Relaxed structures from a DFT study of one V atom on free-standing graphene with a six-atom hole (one ring) whose 6 rim atoms each carry one H

They can include metastable forms and reference structures, such as a clean host or a free molecule. Learned potentials proposed many of the starting structures, and made any amorphous part.

A slab (C66H6V, net moment 5 μB), relaxed in r2SCAN+rVV10:
73
Lattice="14.7285 0 0 -7.3642 12.7552 0 0 0 14" pbc="T T F"
H 13.151 0.907 5.939
C 8.583 0.709 6.038
C 11.037 0.721 5.983
C 9.81 1.42 6.007
C 12.22 1.445 5.962
H -0.001 1.818 5.972
C 9.812 2.834 6.012
C 12.256 2.83 5.983
C -0.004 2.893 6.011
C 8.584 3.543 6.035
C 11.036 3.544 6.007
C -1.222 3.554 6.006
C -1.231 4.968 6.046
C 11.037 4.961 6.039
C 2.444 11.333 6.046
C 4.855 11.307 6.012
H 5.788 11.842 5.972
C 3.672 12.032 6.007
C 6.142 0.714 6.104
C 4.916 1.428 6.135
C 7.365 1.419 6.06
C 2.461 2.831 6.111
C 4.908 2.838 6.095
C 7.361 2.838 6.051
C 3.682 3.547 6.093
C 6.138 3.546 6.064
C 1.213 3.555 6.061
C 1.222 4.968 6.07
C 3.679 4.965 6.076
C 6.135 4.958 6.062
C 8.583 4.954 6.053
C -2.464 5.674 6.06
C -0.005 5.671 6.068
C 2.453 5.674 6.081
C 4.904 5.669 6.071
C 7.359 5.66 6.067
C 9.814 5.66 6.063
C -2.464 7.082 6.106
C -0.004 7.092 6.098
C 2.452 7.086 6.087
C 4.902 7.082 6.078
C 7.357 7.079 6.099
C 9.812 7.072 6.109
C -3.694 7.778 6.128
C -1.227 7.795 6.131
C 1.222 7.796 6.098
C 3.675 7.79 6.083
C 6.132 7.787 6.097
C 8.584 7.777 6.14
C 1.218 9.209 6.097
C 3.671 9.208 6.073
C 6.143 9.204 6.117
C -0.003 9.915 6.128
C 2.448 9.919 6.069
C 4.891 9.924 6.065
C -0.004 11.343 6.104
C 1.216 12.047 6.059
C -1.218 12.06 6.127
C 3.686 0.734 6.22
H 1.571 0.898 6.22
C 2.496 1.448 6.194
C -3.705 9.198 6.201
C -1.221 9.206 6.182
C 8.574 9.191 6.225
C 7.357 9.864 6.201
H 7.37 10.941 6.229
C -2.458 11.356 6.185
C -4.919 9.902 6.304
C -2.453 9.916 6.254
C -3.679 12.058 6.288
C -4.87 11.311 6.585
H -5.787 11.843 6.766
V -3.476 10.714 8.061

A slab (C66H6V, net moment 1 μB), relaxed in r2SCAN+rVV10:
73
Lattice="14.7285 0 0 -7.3642 12.7552 0 0 0 14" pbc="T T F"
H 1.599 1.002 5.903
H -5.766 11.753 5.912
C 3.697 0.71 6.363
C 2.448 1.419 6.436
C -4.915 11.334 6.439
C -3.666 12.045 6.365
C 4.924 1.425 6.521
C -2.44 11.33 6.524
C 6.143 0.71 6.573
C 2.453 2.847 6.574
C 4.909 2.83 6.606
C 3.666 3.545 6.631
C 1.223 3.564 6.645
C -3.698 9.21 6.636
C -4.909 9.908 6.579
C -2.454 9.926 6.609
C -1.22 12.045 6.573
C 8.586 0.706 6.707
C 7.364 1.416 6.655
H 0.017 1.815 6.703
C 7.36 2.833 6.68
C 9.814 2.833 6.746
C -0.001 2.892 6.692
C 6.132 3.538 6.669
C 8.584 3.542 6.721
C -1.214 3.55 6.739
C -1.229 4.971 6.731
C 1.225 4.978 6.69
C 3.672 4.965 6.694
C 6.133 4.956 6.708
C 8.586 4.951 6.725
C 11.039 4.96 6.741
C -2.459 5.674 6.736
C -0.005 5.678 6.718
C 2.454 5.68 6.704
C 4.902 5.669 6.715
C 7.356 5.657 6.721
C 9.817 5.66 6.728
C -2.462 7.086 6.716
C -0.008 7.098 6.721
C 2.453 7.095 6.728
C 4.904 7.08 6.736
C 7.359 7.077 6.72
C 9.818 7.075 6.706
C -3.691 7.79 6.697
C -1.23 7.799 6.709
C 1.223 7.804 6.725
C 3.676 7.795 6.742
C 6.136 7.784 6.733
C 8.59 7.776 6.693
C -1.231 9.217 6.671
C 1.221 9.213 6.721
C 6.15 9.205 6.744
C 8.586 9.191 6.651
C -0.004 9.922 6.681
C 2.451 9.922 6.747
C 7.364 9.862 6.701
H 7.382 10.94 6.715
C 0 11.339 6.655
C 1.223 12.049 6.707
C 11.039 0.719 6.794
H 13.156 0.91 6.837
C 9.812 1.418 6.753
C 12.223 1.447 6.81
C 12.259 2.827 6.776
C 11.037 3.544 6.757
C 3.674 9.211 6.759
C 4.896 9.928 6.778
C 2.448 11.337 6.753
C 4.86 11.308 6.81
H 5.793 11.846 6.836
C 3.676 12.036 6.794
V 2.569 0.004 8.097

A slab (C66H6V, net moment 1 μB), relaxed in r2SCAN+rVV10:
73
Lattice="14.7285 0 0 -7.3642 12.7552 0 0 0 14" pbc="T T F"
H 7.444 10.896 5.905
H 5.71 11.897 5.903
C 6.143 9.225 6.366
C 4.914 9.935 6.365
C 7.382 9.953 6.441
C 4.925 11.372 6.439
C 6.149 7.806 6.523
C 3.682 9.23 6.521
C 11.045 0.751 6.648
C 4.922 5.697 6.648
C 2.469 7.114 6.647
C 4.921 7.108 6.57
C 7.374 7.116 6.607
C 3.691 7.818 6.569
C 8.614 7.836 6.635
C 8.616 9.235 6.58
C -4.876 9.943 6.648
C 2.472 9.947 6.604
C 2.475 11.381 6.631
C 3.686 12.081 6.577
C 6.154 0.743 6.732
C 8.597 0.743 6.701
H 13.162 0.92 6.707
C 4.928 1.453 6.746
C 7.371 1.452 6.721
C 9.818 1.456 6.689
C 12.238 1.474 6.694
C 4.925 2.867 6.734
C 7.374 2.871 6.718
C 9.828 2.871 6.715
C 12.276 2.855 6.735
C 3.701 3.578 6.738
C 6.153 3.578 6.712
C 8.599 3.584 6.716
C 11.052 3.578 6.727
C -1.21 4.997 6.748
C 1.244 4.996 6.739
C 3.697 4.993 6.696
C 6.151 4.992 6.674
C 8.604 4.994 6.704
C 11.058 4.995 6.731
C -2.438 5.703 6.735
C 0.017 5.701 6.735
C 2.472 5.701 6.696
C 7.376 5.703 6.666
C 9.836 5.704 6.713
C -2.432 7.112 6.723
C 0.018 7.12 6.712
C 9.842 7.12 6.695
C -3.659 7.819 6.703
C -1.204 7.824 6.718
C 1.244 7.826 6.673
C -3.652 9.233 6.69
C -1.2 9.241 6.715
C 1.247 9.242 6.663
C -2.432 9.949 6.713
C 0.019 9.95 6.702
C -4.846 11.338 6.693
C -2.431 11.363 6.724
C 0.017 11.373 6.709
H -5.788 11.862 6.706
C -3.669 12.061 6.732
C -1.207 12.077 6.727
C 1.241 12.085 6.691
C 3.697 0.753 6.762
H 1.588 0.936 6.811
C 2.519 1.475 6.789
H 0.013 1.845 6.818
C 0.014 2.921 6.793
C 2.482 2.863 6.775
C -1.201 3.581 6.766
C 1.235 3.583 6.776
V 6.094 10.562 8.097

A slab (C66H6V, net moment 5 μB), relaxed in r2SCAN+rVV10:
73
Lattice="14.7285 0 0 -7.3642 12.7552 0 0 0 14" pbc="T T F"
H 5.727 11.871 5.188
C 7.373 9.867 5.649
H 7.37 10.945 5.633
C 4.881 11.336 5.632
C 7.372 7.088 5.728
C 6.143 7.79 5.721
C 8.599 7.791 5.722
C 6.152 9.204 5.665
C 8.59 9.207 5.694
C -4.887 9.931 5.739
C 4.911 9.926 5.695
H -5.784 11.855 5.715
C 6.144 0.715 5.827
C 8.586 0.719 5.807
C 11.039 0.747 5.833
C 4.918 1.428 5.838
C 7.364 1.424 5.805
C 9.806 1.436 5.795
C 4.915 2.843 5.838
C 7.368 2.846 5.79
C 9.82 2.845 5.801
C 11.055 3.543 5.831
C 6.146 3.553 5.804
C 8.593 3.553 5.783
C 6.145 4.965 5.788
C 8.595 4.966 5.769
C 11.055 4.966 5.82
C 4.914 5.675 5.813
C 7.371 5.669 5.759
C 9.83 5.673 5.777
C 4.914 7.088 5.786
C 9.831 7.086 5.764
C -3.671 7.796 5.797
C 3.692 7.799 5.831
C -3.668 9.215 5.789
C 3.695 9.222 5.811
C -2.446 9.927 5.83
C -4.853 11.315 5.754
C -2.443 11.341 5.833
C -3.672 12.04 5.814
C -1.218 12.055 5.846
C 3.676 12.062 5.778
C 3.69 0.728 5.852
H 1.574 0.917 5.937
C 2.508 1.452 5.903
H -0.044 1.816 5.939
C 2.473 2.837 5.916
C 12.272 2.824 5.949
C 3.693 3.553 5.874
C -1.221 4.976 5.932
C 1.233 4.974 5.939
C 3.691 4.972 5.867
C -2.451 5.679 5.87
C 0.007 5.679 5.931
C 2.464 5.681 5.899
C -2.449 7.093 5.85
C 0.01 7.1 5.904
C 2.466 7.094 5.882
C -1.216 7.805 5.877
C 1.234 7.806 5.893
C -1.215 9.217 5.865
C 1.234 9.221 5.88
C 0.008 9.927 5.878
C 2.463 9.933 5.853
C 0.005 11.348 5.865
C 2.452 11.346 5.858
C 1.226 12.058 5.857
C 0.001 2.896 5.974
C -1.217 3.561 5.976
C 1.22 3.556 5.955
C 12.252 1.423 6.052
V 5.576 12.714 7.242
H 12.41 0.3 8.812

A slab (C66H6V, net moment 1 μB), relaxed in r2SCAN+rVV10:
73
Lattice="14.7285 0 0 -7.3642 12.7552 0 0 0 14" pbc="T T F"
V 13.785 0.188 6.271
C 4.887 2.848 6.548
C 1.193 3.559 6.546
C 3.665 3.559 6.533
C -1.252 4.974 6.51
C 1.203 4.975 6.474
C 3.662 4.978 6.507
C -2.482 5.681 6.525
C -0.024 5.679 6.473
C 2.435 5.684 6.471
C 4.884 5.683 6.533
C -2.479 7.095 6.509
C -0.021 7.101 6.459
C 2.436 7.098 6.469
C -1.247 7.807 6.479
C 1.204 7.808 6.46
C 3.661 7.805 6.515
C -1.244 9.22 6.488
C 1.204 9.223 6.482
C -2.475 9.93 6.529
C -0.022 9.93 6.485
C 2.432 9.935 6.534
C -2.471 11.344 6.544
C -0.024 11.353 6.512
C -1.246 12.059 6.53
C 1.195 12.063 6.55
C 3.664 0.733 6.576
C 6.117 0.72 6.554
C 8.558 0.722 6.599
H 1.55 0.916 6.595
C 4.891 1.434 6.56
C 7.337 1.429 6.576
C 12.24 1.422 6.635
C 2.483 1.457 6.566
C 2.446 2.842 6.552
C 9.789 2.849 6.629
C 12.235 2.828 6.631
C -0.028 2.899 6.645
C 7.338 2.852 6.58
C -1.251 3.56 6.587
C 6.117 3.559 6.557
C 8.562 3.559 6.596
C 11.018 3.551 6.625
C 6.116 4.972 6.557
C 8.564 4.972 6.587
C 11.021 4.972 6.579
C 7.34 5.676 6.578
C 9.798 5.68 6.581
C 4.884 7.095 6.551
C 7.341 7.097 6.605
C 9.8 7.092 6.579
C -3.702 7.8 6.551
C 6.113 7.799 6.617
C 8.569 7.799 6.618
C -3.697 9.22 6.567
C 3.66 9.228 6.561
C -4.916 9.935 6.644
C 2.423 11.351 6.574
C -3.699 12.044 6.594
C 11.01 0.742 6.693
C 9.782 1.437 6.654
C 6.12 9.212 6.709
C 8.561 9.212 6.678
C 4.876 9.938 6.705
C 7.343 9.87 6.75
C -4.879 11.32 6.665
C 3.636 12.058 6.706
C 4.841 11.34 6.828
H -5.805 11.862 6.783
H 7.352 10.944 6.904
H -0.014 1.861 6.995
H 5.629 11.781 7.491
H 14.622 0.057 7.729

A slab (C66H6V, net moment 1 μB), relaxed in r2SCAN+rVV10:
73
Lattice="14.7285 0 0 -7.3642 12.7552 0 0 0 14" pbc="T T F"
V 4.814 12.754 5.903
C 3.707 0.72 7.199
H 1.589 0.91 7.153
C 2.522 1.447 7.182
C 4.934 1.418 7.243
C 2.486 2.828 7.217
C 4.931 2.833 7.25
C 3.708 3.544 7.237
C -3.655 9.211 7.238
C -4.877 9.928 7.218
C -4.841 11.308 7.182
C -2.43 11.337 7.243
H -5.774 11.845 7.153
C -3.657 12.036 7.199
C 6.159 0.706 7.29
C 7.382 1.416 7.343
H 0 1.815 7.286
C 7.386 2.833 7.317
C 0.017 2.893 7.299
C 6.161 3.542 7.276
C 8.613 3.538 7.328
C -1.204 3.565 7.349
C 1.232 3.551 7.254
C -1.208 4.979 7.306
C 1.246 4.971 7.265
C 3.706 4.96 7.255
C 6.159 4.951 7.272
C 8.612 4.956 7.289
C 11.073 4.966 7.302
C -2.436 5.68 7.293
C 0.023 5.678 7.279
C 2.478 5.675 7.262
C 4.929 5.66 7.269
C 7.39 5.657 7.276
C 9.844 5.67 7.281
C -2.435 7.096 7.27
C 0.026 7.098 7.277
C 2.48 7.086 7.282
C 4.928 7.075 7.293
C 7.387 7.077 7.279
C 9.841 7.081 7.261
C -3.657 7.796 7.256
C -1.204 7.804 7.274
C 1.249 7.799 7.291
C 3.71 7.79 7.303
C 6.157 7.777 7.306
C 8.611 7.784 7.265
C -1.202 9.214 7.277
C 1.25 9.217 7.33
C 8.596 9.205 7.256
C -2.432 9.922 7.25
C 0.022 9.922 7.318
C 7.383 9.863 7.303
H 7.365 10.941 7.293
C 0.018 11.339 7.343
C -1.204 12.049 7.29
C 8.602 0.711 7.426
C 9.836 2.83 7.391
C 12.291 2.847 7.422
C 11.08 3.545 7.364
C 3.716 9.21 7.366
C 6.159 9.191 7.351
C 2.473 9.926 7.393
C 4.929 9.909 7.423
C 1.238 12.045 7.426
C 9.822 1.426 7.477
C 2.458 11.331 7.478
C 11.048 0.71 7.636
C 12.297 1.421 7.564
C 4.934 11.336 7.563
C 3.684 12.046 7.637
H 13.147 1.003 8.092
H 5.782 11.753 8.097

A slab (C66H6V, net moment 1 μB), relaxed in r2SCAN+rVV10:
73
Lattice="14.7285 0 0 -7.3642 12.7552 0 0 0 14" pbc="T T F"
H 5.701 11.869 5.784
C 4.858 11.342 6.227
C 6.131 9.213 6.32
C 4.889 9.935 6.33
C 7.351 9.881 6.322
H 7.346 10.958 6.32
C 7.349 5.678 6.446
C 7.349 7.098 6.412
C 6.121 7.8 6.391
C 8.576 7.803 6.416
C 8.565 9.22 6.398
C 3.657 12.066 6.401
C 6.121 0.725 6.535
C 8.565 0.728 6.488
C 11.024 0.752 6.479
C 7.342 1.434 6.499
C 9.785 1.444 6.474
C 4.893 2.852 6.549
C 7.346 2.855 6.486
C 9.799 2.853 6.48
C 6.123 3.562 6.501
C 8.571 3.562 6.472
C 11.034 3.556 6.498
C 6.123 4.973 6.476
C 8.573 4.976 6.457
C 11.033 4.979 6.493
C -2.472 5.691 6.534
C 4.891 5.683 6.494
C 9.807 5.685 6.462
C -2.471 7.106 6.521
C 2.444 7.104 6.548
C 4.892 7.096 6.455
C 9.807 7.097 6.454
C -3.694 7.809 6.482
C -1.238 7.817 6.546
C 3.67 7.808 6.494
C -3.692 9.228 6.492
C -1.237 9.229 6.544
C 1.212 9.231 6.54
C 3.673 9.23 6.459
C -4.913 9.944 6.471
C -2.469 9.938 6.531
C 2.441 9.942 6.501
C -4.883 11.327 6.538
C -0.017 11.359 6.546
C 2.431 11.355 6.504
C -1.241 12.065 6.548
C 1.205 12.067 6.527
C 3.666 0.738 6.614
C 4.894 1.437 6.563
H -0.061 1.824 6.644
C 2.451 2.845 6.644
C 12.252 2.841 6.587
C -1.236 3.574 6.626
C 3.67 3.561 6.58
C -1.242 4.988 6.589
C 1.21 4.984 6.617
C 3.668 4.981 6.552
C -0.014 5.691 6.595
C 2.442 5.691 6.577
C -0.012 7.112 6.568
C 1.213 7.816 6.556
C -0.014 9.938 6.551
C -2.468 11.352 6.551
H -5.816 11.863 6.578
C -3.698 12.05 6.576
C 12.245 1.436 6.655
C 2.482 1.46 6.68
C -0.02 2.904 6.651
C 1.197 3.567 6.651
H 1.552 0.926 6.777
V 12.909 0.001 7.852
H 7.203 12.466 8.216

A slab (C66H6), relaxed in r2SCAN+rVV10:
72
Lattice="14.7285 0 0 -7.3642 12.7552 0 0 0 14" pbc="T T F"
C 6.158 0.739 6.986
C 8.601 0.739 6.992
C 3.702 0.753 6.988
C 11.057 0.753 7.003
H 1.589 0.939 6.985
H 13.17 0.938 7.006
C 7.379 1.446 6.987
C 2.521 1.477 6.984
C 4.931 1.452 6.984
C 9.828 1.452 6.997
C 12.238 1.477 7.004
H 0.015 1.848 6.992
C 0.015 2.924 6.988
C 2.484 2.862 6.979
C 4.927 2.866 6.979
C 7.379 2.869 6.985
C 9.832 2.866 6.994
C 12.275 2.862 6.998
C -1.203 3.585 6.991
C 1.233 3.585 6.98
C 3.704 3.577 6.976
C 6.157 3.577 6.979
C 8.602 3.577 6.988
C 11.055 3.577 6.995
C -1.211 4.998 6.986
C 1.242 4.999 6.976
C 3.7 4.996 6.973
C 6.155 4.989 6.979
C 8.604 4.989 6.987
C 11.059 4.996 6.992
C -2.443 5.704 6.989
C 0.015 5.702 6.98
C 2.473 5.704 6.973
C 4.923 5.701 6.976
C 7.379 5.694 6.984
C 9.836 5.701 6.991
C -2.442 7.116 6.989
C 0.015 7.123 6.979
C 2.472 7.116 6.975
C 4.921 7.112 6.981
C 7.379 7.114 6.99
C 9.838 7.112 6.994
C -3.665 7.82 6.994
C -1.209 7.827 6.985
C 1.239 7.827 6.977
C 3.695 7.82 6.98
C 6.153 7.818 6.99
C 8.606 7.818 6.996
C -3.66 9.24 6.997
C -1.207 9.24 6.987
C 1.237 9.24 6.982
C 3.69 9.24 6.989
C 6.162 9.232 7.003
C 8.597 9.232 7.006
C 0.015 9.948 6.985
C 7.379 9.893 7.014
C -4.88 9.954 7.004
C -2.438 9.95 6.992
C 2.468 9.95 6.987
C 4.91 9.954 7.002
H 7.379 10.969 7.027
C -4.844 11.34 7.003
C 4.874 11.339 7.012
C -2.434 11.364 6.992
C 0.015 11.371 6.987
C 2.464 11.364 6.993
H -5.776 11.878 7.006
H 5.806 11.877 7.025
C -3.663 12.064 6.995
C -1.207 12.078 6.988
C 1.237 12.078 6.99
C 3.692 12.063 7.004
